Relaxed structures: Cmcm ZrSi2(010) on P-6m2 TaN(10-10)

5 cells of ZrSi2(010) on 8 of TaN(10-10), with [201] along [1-213]; the film is strained by +0.7% and −0.6% in the plane and +0.1% along its normal. The learned potential PET-MAD placed the film on the substrate, for up to three pairs of terminations. DFT then relaxed up to 6 Å on each side of the interface, with the rest of the substrate held and the rest of the film rigid, and the same atoms of each slab alone.

The interface (40 N, 40 Si, 40 Ta and 20 Zr atoms), relaxed in r2SCAN+rVV10:
140
Lattice="5.7615 5.861 0 -5.7615 5.861 0 0 0 40.32" pbc="T T F"
Ta 0.001 0.002 7.381
Ta -2.88 2.932 7.381
Ta 0.001 2.932 7.381
Ta 2.881 2.932 7.381
Ta -2.88 5.863 7.381
Ta 0.001 5.863 7.381
Ta 2.881 5.863 7.381
Ta 0.001 8.793 7.381
N -1.442 1.467 8.216
N 1.439 1.467 8.216
N -4.322 4.397 8.216
N -1.442 4.397 8.216
N 1.439 4.397 8.216
N 4.32 4.397 8.216
N -1.442 7.328 8.216
N 1.439 7.328 8.216
Ta 0.002 1.466 9.899
Ta -2.879 4.396 9.899
Ta 0.002 4.396 9.899
Ta 2.883 4.396 9.899
Ta -2.879 7.326 9.899
Ta 0.002 7.326 9.899
Ta 2.883 7.326 9.899
Ta 0.002 10.257 9.899
N -1.443 2.929 10.75
N 1.438 2.929 10.75
N -4.324 5.86 10.75
N -1.443 5.86 10.75
N 1.438 5.86 10.75
N 4.319 5.86 10.75
N -1.443 8.79 10.75
N 1.438 8.79 10.75
Ta 0 0 12.433
Ta -2.881 2.93 12.433
Ta 0 2.93 12.433
Ta 2.881 2.93 12.433
Ta -2.881 5.861 12.433
Ta 0 5.861 12.433
Ta 2.881 5.861 12.433
Ta 0 8.791 12.433
N -1.44 1.465 13.279
N 1.44 1.465 13.279
N -4.321 4.396 13.279
N -1.44 4.396 13.279
N 1.44 4.396 13.279
N 4.321 4.396 13.279
N -1.44 7.326 13.279
N 1.44 7.326 13.279
Ta 0.008 1.468 14.987
Ta -2.885 4.394 14.991
Ta 0 4.382 14.965
Ta 2.889 4.394 14.962
Ta -2.878 7.321 14.988
Ta -0.004 7.333 14.966
Ta 2.884 7.344 14.966
Ta 0.002 10.263 14.991
N -1.437 2.931 15.822
N 1.461 2.927 15.817
N -1.457 5.849 15.824
N 1.441 5.865 15.767
N 4.34 5.876 15.82
N -1.436 8.793 15.836
N 1.425 8.797 15.829
N -4.318 5.862 15.853
Ta 0.015 5.825 17.449
Ta 2.864 5.9 17.445
Ta 0.03 2.927 17.544
Ta 2.901 2.973 17.541
Ta -0.011 0.017 17.574
Ta -2.862 5.848 17.575
Ta -0.013 8.763 17.557
Ta 2.865 8.793 17.558
N 1.538 4.455 18.17
N 4.279 4.474 18.248
N 1.342 7.27 18.203
N -1.465 1.531 18.295
N -1.396 4.32 18.281
N -4.262 7.339 18.253
N -1.401 7.262 18.283
N 1.398 10.252 18.254
Zr 3.285 5.12 20.243
Zr -0.192 6.664 20.235
Zr -1.366 2.968 20.317
Zr -3.699 7.639 20.339
Zr 1.023 9.993 20.373
Si 0.927 4.152 21.02
Si 2.144 7.615 21.023
Si -0.216 0.581 21.084
Si -2.469 5.342 21.098
Si -1.337 8.824 21.07
Si 2.664 3.555 22.592
Si -0.746 4.749 22.61
Si -4.226 5.895 22.616
Si 3.825 7.031 22.601
Si 0.41 8.221 22.592
Zr 0.364 2.383 23.42
Zr -3.049 3.54 23.418
Zr -1.91 7.077 23.425
Zr -0.778 10.566 23.42
Zr 1.537 5.889 23.45
Si -0.191 0.616 25.56
Si -1.344 2.96 25.566
Si 0.961 4.132 25.56
Si -2.496 5.305 25.56
Si 3.265 5.304 25.566
Si -0.192 6.476 25.566
Si -3.648 7.648 25.566
Si 2.113 7.649 25.56
Si -1.344 8.821 25.56
Si 0.961 9.993 25.566
Zr 2.688 3.545 27.703
Zr -0.77 4.717 27.703
Zr -4.226 5.89 27.703
Zr 3.84 7.062 27.703
Zr 0.383 8.234 27.703
Si 0.383 2.373 28.498
Si -3.074 3.545 28.498
Si 1.535 5.89 28.498
Si -1.922 7.062 28.498
Si -0.77 10.579 28.498
Si -1.346 2.958 30.06
Si 3.263 5.302 30.06
Si -0.194 6.474 30.06
Si -3.651 7.647 30.06
Si 0.958 9.991 30.06
Zr -0.194 0.613 30.795
Zr 0.959 4.129 30.795
Zr -2.498 5.301 30.795
Zr 2.111 7.646 30.795
Zr -1.346 8.818 30.795
Si 0.39 2.371 32.965
Si -3.067 3.543 32.965
Si 2.685 3.548 32.97
Si -0.772 4.72 32.97
Si -4.229 5.892 32.97
Si 1.543 5.888 32.965
Si -1.914 7.06 32.965
Si 3.838 7.064 32.97
Si 0.381 8.237 32.97
Si -0.762 10.576 32.965

The strained slab of Cmcm ZrSi2(010) alone (40 Si and 20 Zr atoms), relaxed in r2SCAN+rVV10:
60
Lattice="5.7615 5.861 0 -5.7615 5.861 0 0 0 25.6" pbc="T T F"
Zr -1.311 2.985 6.555
Zr 3.298 5.327 6.555
Zr -0.159 6.499 6.555
Zr -3.616 7.673 6.556
Zr 0.994 10.017 6.555
Si -0.159 0.64 6.917
Si 0.994 4.156 6.929
Si -2.464 5.328 6.921
Si 2.146 7.672 6.905
Si -1.311 8.844 6.92
Si 2.724 3.569 8.609
Si -0.735 4.743 8.61
Si -4.191 5.915 8.607
Si 3.873 7.087 8.605
Si 0.421 8.258 8.605
Zr 0.418 2.398 9.496
Zr -3.039 3.571 9.497
Zr 1.571 5.914 9.497
Zr -1.885 7.087 9.497
Zr -0.733 10.604 9.496
Si -0.156 0.641 11.613
Si -1.308 2.985 11.62
Si 0.996 4.158 11.613
Si -2.46 5.33 11.613
Si 3.301 5.329 11.62
Si -0.156 6.502 11.62
Si -3.613 7.674 11.62
Si 2.149 7.674 11.613
Si -1.308 8.847 11.613
Si 0.996 10.018 11.62
Zr 2.723 3.571 13.756
Zr -0.734 4.743 13.756
Zr -4.191 5.915 13.756
Zr 3.875 7.087 13.756
Zr 0.418 8.259 13.756
Si 0.418 2.398 14.552
Si -3.039 3.571 14.552
Si 1.57 5.915 14.552
Si -1.887 7.087 14.552
Si -0.734 10.604 14.552
Si -1.311 2.983 16.113
Si 3.298 5.328 16.113
Si -0.159 6.5 16.113
Si -3.616 7.672 16.113
Si 0.994 10.016 16.113
Zr -0.158 0.638 16.848
Zr 0.994 4.155 16.848
Zr -2.463 5.327 16.848
Zr 2.146 7.671 16.848
Zr -1.31 8.844 16.848
Si 0.426 2.396 19.018
Si -3.031 3.569 19.018
Si 2.721 3.573 19.023
Si -0.736 4.745 19.023
Si -4.193 5.918 19.023
Si 1.578 5.913 19.018
Si -1.879 7.085 19.018
Si 3.873 7.09 19.023
Si 0.416 8.262 19.023
Si -0.727 10.602 19.018

The interface (40 N, 40 Si, 40 Ta and 20 Zr atoms), relaxed in r2SCAN+rVV10:
140
Lattice="5.7615 5.861 0 -5.7615 5.861 0 0 0 40.32" pbc="T T F"
Ta 0.001 0.002 7.397
Ta -2.88 2.932 7.397
Ta 0.001 2.932 7.397
Ta 2.881 2.932 7.397
Ta -2.88 5.863 7.397
Ta 0.001 5.863 7.397
Ta 2.881 5.863 7.397
Ta 0.001 8.793 7.397
N -1.442 1.467 8.232
N 1.439 1.467 8.232
N -4.322 4.397 8.232
N -1.442 4.397 8.232
N 1.439 4.397 8.232
N 4.32 4.397 8.232
N -1.442 7.328 8.232
N 1.439 7.328 8.232
Ta 0.002 1.466 9.916
Ta -2.879 4.396 9.916
Ta 0.002 4.396 9.916
Ta 2.883 4.396 9.916
Ta -2.879 7.326 9.916
Ta 0.002 7.326 9.916
Ta 2.883 7.326 9.916
Ta 0.002 10.257 9.916
N -1.443 2.929 10.766
N 1.438 2.929 10.766
N -4.324 5.86 10.766
N -1.443 5.86 10.766
N 1.438 5.86 10.766
N 4.319 5.86 10.766
N -1.443 8.79 10.766
N 1.438 8.79 10.766
Ta 0 0 12.449
Ta -2.881 2.93 12.449
Ta 0 2.93 12.449
Ta 2.881 2.93 12.449
Ta -2.881 5.861 12.449
Ta 0 5.861 12.449
Ta 2.881 5.861 12.449
Ta 0 8.791 12.449
N -1.44 1.465 13.295
N 1.44 1.465 13.295
N -4.321 4.396 13.295
N -1.44 4.396 13.295
N 1.44 4.396 13.295
N 4.321 4.396 13.295
N -1.44 7.326 13.295
N 1.44 7.326 13.295
Ta 0.002 1.462 14.99
Ta -2.88 4.398 14.988
Ta 0.002 4.396 14.987
Ta 2.881 4.392 14.995
Ta -2.88 7.33 14.995
Ta -0.002 7.326 14.987
Ta 2.88 7.324 14.988
Ta -0.002 10.26 14.99
N -1.44 2.923 15.834
N 1.448 2.936 15.848
N -4.326 5.869 15.836
N -1.435 5.857 15.835
N 1.435 5.865 15.835
N 4.326 5.853 15.835
N -1.448 8.786 15.847
N 1.44 8.798 15.834
Ta -2.881 2.93 17.508
Ta 0.026 2.923 17.527
Ta 2.874 5.822 17.529
Ta -2.874 5.9 17.529
Ta 0 5.861 17.543
Ta -0.026 8.8 17.527
Ta 0 0 17.556
Ta 2.881 2.93 17.606
N -1.393 4.346 18.22
N -4.264 4.441 18.224
N 4.264 7.281 18.225
N 1.393 7.376 18.221
N 1.383 1.502 18.253
N 1.472 4.455 18.25
N -1.471 7.268 18.25
N -1.383 10.22 18.252
Si -0.766 4.044 19.95
Si -3.958 5.08 19.954
Si 3.96 6.64 19.955
Si 0.765 7.679 19.95
Zr 0.63 1.67 20.649
Zr -0.629 10.051 20.649
Zr 1.653 5.226 20.655
Zr -1.654 6.497 20.659
Si 2.881 2.931 20.77
Zr -2.88 2.929 21.06
Si 1.151 3.506 22.886
Si -2.293 4.732 22.942
Si 3.451 4.687 22.884
Si -5.761 5.86 22.88
Si 0.001 5.86 22.884
Si -3.451 7.032 22.885
Si 2.294 6.988 22.941
Si -1.149 8.214 22.887
Si -1.108 2.326 22.951
Si 1.109 9.394 22.951
Zr -0.576 4.102 25.07
Zr -4.032 5.274 25.07
Zr 4.034 6.446 25.07
Zr 0.577 7.618 25.07
Zr -2.88 8.79 25.07
Si 0.577 1.757 25.866
Si -2.88 2.929 25.866
Si 1.729 5.274 25.866
Si -1.728 6.446 25.866
Si -0.576 9.963 25.866
Si -1.151 2.344 27.412
Si 3.458 4.689 27.412
Si 0.001 5.861 27.412
Si -3.456 7.033 27.412
Si 1.154 9.378 27.412
Zr 0.001 0 28.206
Zr 1.154 3.517 28.206
Zr -2.303 4.689 28.206
Zr 2.306 7.033 28.206
Zr -1.151 8.206 28.206
Si 0.577 1.76 30.349
Si -2.88 2.932 30.349
Si 1.729 5.276 30.349
Si -1.728 6.449 30.349
Si -0.575 9.965 30.349
Si -0.574 4.104 30.359
Si -4.031 5.276 30.359
Si 4.036 6.448 30.359
Si 0.579 7.62 30.359
Si -2.878 8.792 30.359
Zr -1.154 2.342 32.468
Zr 3.455 4.687 32.468
Zr -0.002 5.859 32.468
Zr -3.459 7.031 32.468
Zr 1.15 9.376 32.468
Si 1.15 3.514 33.055
Si -2.307 4.686 33.055
Si 5.759 5.858 33.055
Si 2.302 7.03 33.055
Si -1.155 8.202 33.055

The strained slab of Cmcm ZrSi2(010) alone (40 Si and 20 Zr atoms), relaxed in r2SCAN+rVV10:
60
Lattice="5.7615 5.861 0 -5.7615 5.861 0 0 0 25.92" pbc="T T F"
Si -0.572 4.1 6.64
Si -4.03 5.272 6.639
Si 4.038 6.444 6.641
Si 0.58 7.615 6.637
Si -2.877 8.788 6.638
Zr 0.581 1.756 7.166
Zr -2.877 2.927 7.167
Zr 1.733 5.271 7.166
Zr -1.726 6.445 7.166
Zr -0.573 9.96 7.166
Si -1.149 2.341 9.288
Si 1.156 3.513 9.274
Si -2.301 4.686 9.274
Si 3.461 4.686 9.288
Si -5.758 5.858 9.274
Si 0.004 5.858 9.288
Si -3.453 7.03 9.288
Si 2.309 7.031 9.274
Si -1.148 8.202 9.274
Si 1.156 9.374 9.288
Zr -0.572 4.099 11.422
Zr -4.029 5.272 11.422
Zr 4.037 6.444 11.422
Zr 0.58 7.616 11.422
Zr -2.877 8.788 11.422
Si 0.58 1.755 12.217
Si -2.877 2.927 12.217
Si 1.732 5.272 12.217
Si -1.725 6.444 12.217
Si -0.573 9.96 12.217
Si -1.148 2.342 13.763
Si 3.461 4.687 13.763
Si 0.004 5.859 13.763
Si -3.453 7.031 13.763
Si 1.157 9.375 13.763
Zr 1.157 3.515 14.557
Zr -2.3 4.687 14.557
Zr -5.757 5.859 14.557
Zr 2.309 7.031 14.557
Zr -1.148 8.204 14.557
Si 0.58 1.758 16.701
Si -2.877 2.93 16.701
Si -0.571 4.101 16.711
Si -4.027 5.274 16.711
Si 1.732 5.274 16.701
Si -1.725 6.446 16.701
Si 4.039 6.446 16.711
Si 0.582 7.618 16.711
Si -2.875 8.79 16.711
Si -0.572 9.963 16.701
Zr -1.151 2.34 18.82
Zr 3.458 4.684 18.82
Zr 0.001 5.857 18.82
Zr -3.456 7.029 18.82
Zr 1.153 9.373 18.82
Si 1.153 3.511 19.406
Si -2.304 4.684 19.406
Si 2.305 7.028 19.406
Si -1.152 8.2 19.406
Si 0.001 11.717 19.406

The interface (40 N, 40 Si, 40 Ta and 20 Zr atoms), relaxed in r2SCAN+rVV10:
140
Lattice="5.7615 5.861 0 -5.7615 5.861 0 0 0 38.4" pbc="T T F"
Ta 0.001 0.002 6.625
Ta -2.88 2.932 6.625
Ta 0.001 2.932 6.625
Ta 2.881 2.932 6.625
Ta -2.88 5.863 6.625
Ta 0.001 5.863 6.625
Ta 2.881 5.863 6.625
Ta 0.001 8.793 6.625
N -1.442 1.467 7.459
N 1.439 1.467 7.459
N -4.322 4.397 7.459
N -1.442 4.397 7.459
N 1.439 4.397 7.459
N 4.32 4.397 7.459
N -1.442 7.328 7.459
N 1.439 7.328 7.459
Ta 0.002 1.466 9.143
Ta -2.879 4.396 9.143
Ta 0.002 4.396 9.143
Ta 2.883 4.396 9.143
Ta -2.879 7.326 9.143
Ta 0.002 7.326 9.143
Ta 2.883 7.326 9.143
Ta 0.002 10.257 9.143
N -1.443 2.929 9.994
N 1.438 2.929 9.994
N -4.324 5.86 9.994
N -1.443 5.86 9.994
N 1.438 5.86 9.994
N 4.319 5.86 9.994
N -1.443 8.79 9.994
N 1.438 8.79 9.994
Ta 0 0 11.677
Ta -2.881 2.93 11.677
Ta 0 2.93 11.677
Ta 2.881 2.93 11.677
Ta -2.881 5.861 11.677
Ta 0 5.861 11.677
Ta 2.881 5.861 11.677
Ta 0 8.791 11.677
N -1.44 1.465 12.523
N 1.44 1.465 12.523
N -4.321 4.396 12.523
N -1.44 4.396 12.523
N 1.44 4.396 12.523
N 4.321 4.396 12.523
N -1.44 7.326 12.523
N 1.44 7.326 12.523
Ta -0.002 1.454 14.2
Ta -2.883 4.404 14.221
Ta 0.001 4.407 14.2
Ta 2.882 4.399 14.221
Ta -2.879 7.319 14.221
Ta 0.002 7.327 14.214
Ta 2.879 7.324 14.221
Ta -0.002 10.257 14.214
N -1.447 2.933 15.04
N 1.447 2.929 15.04
N -4.325 5.859 15.072
N -1.436 5.864 15.072
N 1.446 5.865 15.079
N 4.315 5.858 15.079
N -1.44 8.789 15.066
N 1.44 8.795 15.066
Ta -2.88 2.943 16.746
Ta 0 2.931 16.657
Ta 0.014 5.862 16.746
Ta 5.747 5.861 16.746
Ta -2.882 8.78 16.746
Ta 0 8.792 16.745
Ta -2.881 5.862 16.807
Ta 2.88 5.862 16.814
N 1.385 1.501 17.45
N -1.386 4.362 17.45
N -1.405 1.525 17.459
N 1.405 4.337 17.458
N -1.395 7.312 17.509
N 1.453 7.369 17.515
N -1.454 10.215 17.515
N 1.395 10.272 17.509
Si 1.021 1.268 19.219
Si -1.639 1.894 19.232
Si 1.637 3.97 19.232
Si -1.022 4.596 19.219
Si -0.837 7.167 19.289
Si 1.573 7.946 19.303
Si -1.575 9.64 19.303
Si 0.837 10.421 19.289
Si -2.88 5.862 19.665
Si 2.88 5.862 19.673
Zr -0.001 2.932 21.086
Zr -3.456 4.038 21.508
Zr 4.669 5.253 21.537
Zr 1.09 6.472 21.536
Zr -2.308 7.688 21.508
Si 2.291 4.12 22.246
Si -1.171 5.265 22.24
Si -4.594 6.46 22.24
Si 3.468 7.606 22.245
Si -0.002 8.793 22.279
Si -0.578 1.174 23.794
Si 0.575 4.691 23.794
Si -2.882 5.863 23.794
Si 1.727 8.207 23.794
Si -1.73 9.379 23.794
Zr 1.727 2.346 24.588
Zr -1.73 3.519 24.588
Zr 2.879 5.863 24.588
Zr -0.578 7.035 24.588
Zr 0.575 10.552 24.588
Si 0 2.932 26.73
Si -3.457 4.104 26.73
Si 2.304 4.105 26.723
Si -1.152 5.277 26.723
Si 4.609 5.276 26.73
Si -4.609 6.449 26.723
Si 1.152 6.448 26.73
Si -2.305 7.621 26.73
Si 3.457 7.621 26.723
Si 0 8.793 26.723
Zr -0.58 1.172 28.84
Zr 0.572 4.688 28.84
Zr -2.885 5.86 28.84
Zr 1.725 8.205 28.84
Zr -1.732 9.377 28.84
Si 1.725 2.344 29.744
Si -1.732 3.516 29.744
Si 2.877 5.861 29.744
Si -0.579 7.033 29.744
Si 0.573 10.549 29.744
Si -0.005 2.929 31.435
Si -3.462 4.101 31.435
Si 4.604 5.273 31.435
Si 1.148 6.446 31.435
Si -2.309 7.618 31.435
Zr 2.3 4.103 31.766
Zr -1.157 5.275 31.766
Zr -4.614 6.447 31.766
Zr 3.452 7.619 31.766
Zr -0.005 8.792 31.766

The strained slab of Cmcm ZrSi2(010) alone (40 Si and 20 Zr atoms), relaxed in r2SCAN+rVV10:
60
Lattice="5.7615 5.861 0 -5.7615 5.861 0 0 0 25.6" pbc="T T F"
Si 1.718 2.364 6.54
Si -1.738 3.537 6.54
Si 2.871 5.881 6.54
Si -0.586 7.053 6.54
Si 0.566 10.57 6.54
Si -0.586 1.192 6.594
Si 0.566 4.709 6.594
Si -2.891 5.881 6.594
Si 1.718 8.225 6.594
Si -1.739 9.398 6.594
Zr -0.01 2.95 8.784
Zr -3.467 4.123 8.784
Zr 4.599 5.295 8.784
Zr 1.142 6.467 8.784
Zr -2.315 7.639 8.784
Si 2.294 4.123 9.481
Si -1.163 5.295 9.481
Si -4.62 6.467 9.481
Si 3.446 7.639 9.481
Si -0.011 8.811 9.481
Si -0.587 1.192 11.05
Si 0.565 4.708 11.05
Si -2.892 5.881 11.05
Si 1.718 8.225 11.05
Si -1.739 9.397 11.05
Zr 1.718 2.364 11.844
Zr -1.739 3.537 11.844
Zr 2.87 5.881 11.844
Zr -0.587 7.053 11.844
Zr 0.565 10.57 11.844
Si -0.01 2.95 13.986
Si -3.467 4.122 13.986
Si 2.295 4.122 13.979
Si -1.162 5.295 13.979
Si 4.599 5.294 13.986
Si -4.619 6.467 13.979
Si 1.143 6.466 13.986
Si -2.314 7.638 13.986
Si 3.447 7.639 13.979
Si -0.009 8.811 13.979
Zr -0.589 1.189 16.096
Zr 0.563 4.706 16.096
Zr -2.894 5.878 16.096
Zr 1.715 8.223 16.096
Zr -1.742 9.395 16.096
Si 1.716 2.362 17
Si -1.741 3.534 17
Si 2.868 5.878 17
Si -0.589 7.051 17
Si 0.564 10.567 17
Si -0.014 2.947 18.691
Si -3.471 4.119 18.691
Si 4.595 5.291 18.691
Si 1.138 6.463 18.691
Si -2.319 7.636 18.691
Zr 2.29 4.121 19.022
Zr -1.167 5.293 19.022
Zr -4.624 6.465 19.022
Zr 3.443 7.637 19.022
Zr -0.014 8.809 19.022
